Relaxed structures: Fm-3m Cu(111) on R3c Ag3AsS3(11-20)

10 cells of Cu(111) on 1 of Ag3AsS3(11-20), with [21-3] along [1-10-1]; the film is strained by +2.7% and −3.5% in the plane and +0.4% along its normal. The learned potential PET-MAD placed the film on the substrate, for up to three pairs of terminations. DFT then relaxed up to 6 Å on each side of the interface, with the rest of the substrate held and the rest of the film rigid, and the same atoms of each slab alone.

The slab of R3c Ag3AsS3(11-20) alone (30 Ag, 10 As and 30 S atoms), relaxed in r2SCAN+rVV10:
70
Lattice="6.8511 0 0 -3.0532 7.9772 0 0 0 40.32" pbc="T T F"
S 1.017 4.064 7.263
S 5.815 0.233 7.743
Ag -1.056 2.794 7.837
Ag -0.698 5.55 8.031
Ag 0.678 7.84 8.983
As 2.194 4.741 9.083
S 3.59 2.913 9.183
As 0.295 0.805 9.448
S -1.448 6.929 9.806
Ag -1.381 3.795 10.574
S 1.023 4.209 11.018
S 5.685 0.377 11.164
Ag 3.119 1.812 11.344
Ag 0.36 6.391 11.944
Ag 3.535 6.383 12.347
Ag -0.125 1.601 12.959
S 4.467 4.244 13.014
S 2.37 0.349 13.141
Ag 2.184 3.764 13.735
S 2.108 6.998 14.673
As 3.847 0.886 14.799
As -1.105 4.875 14.799
S 0.209 3.009 14.926
Ag -2.768 7.753 15.864
S 4.269 4.338 16.457
S 2.568 0.255 16.584
Ag 1.774 5.59 16.639
Ag 1.636 2.394 17.252
Ag 5.061 2.394 17.704
Ag -1.651 5.59 18.316
S 5.993 0.255 18.372
S 0.843 4.338 18.498
Ag 0.657 7.753 19.092
S 3.634 3.009 20.03
As 0.422 0.886 20.156
As 2.321 4.875 20.156
S -1.318 6.998 20.283
Ag -1.242 3.764 21.221
S 5.795 0.349 21.815
S 1.041 4.244 21.941
Ag 3.301 1.601 21.996
Ag 0.109 6.383 22.609
Ag 3.535 6.383 23.061
Ag -0.125 1.601 23.673
S 4.467 4.244 23.729
S 2.37 0.349 23.855
Ag 2.184 3.764 24.449
S 2.108 6.998 25.387
As 3.847 0.886 25.513
As -1.105 4.875 25.513
S 0.209 3.009 25.64
Ag -2.768 7.753 26.578
S 4.269 4.338 27.172
S 2.568 0.255 27.298
Ag 1.774 5.59 27.353
Ag 1.47 2.337 27.997
Ag 5.274 2.393 28.396
Ag -1.826 5.788 28.977
S 0.731 4.389 29.152
S 5.958 0.217 29.31
Ag 0.489 7.792 29.736
S 3.447 2.918 30.492
As 2.177 4.79 30.883
S -1.387 6.897 31.144
As 0.29 0.762 31.238
Ag -1.256 3.857 31.29
Ag 4.243 1.587 32.285
Ag 0.816 6.791 32.465
S 0.822 4.217 32.563
S 5.945 0.087 33.038
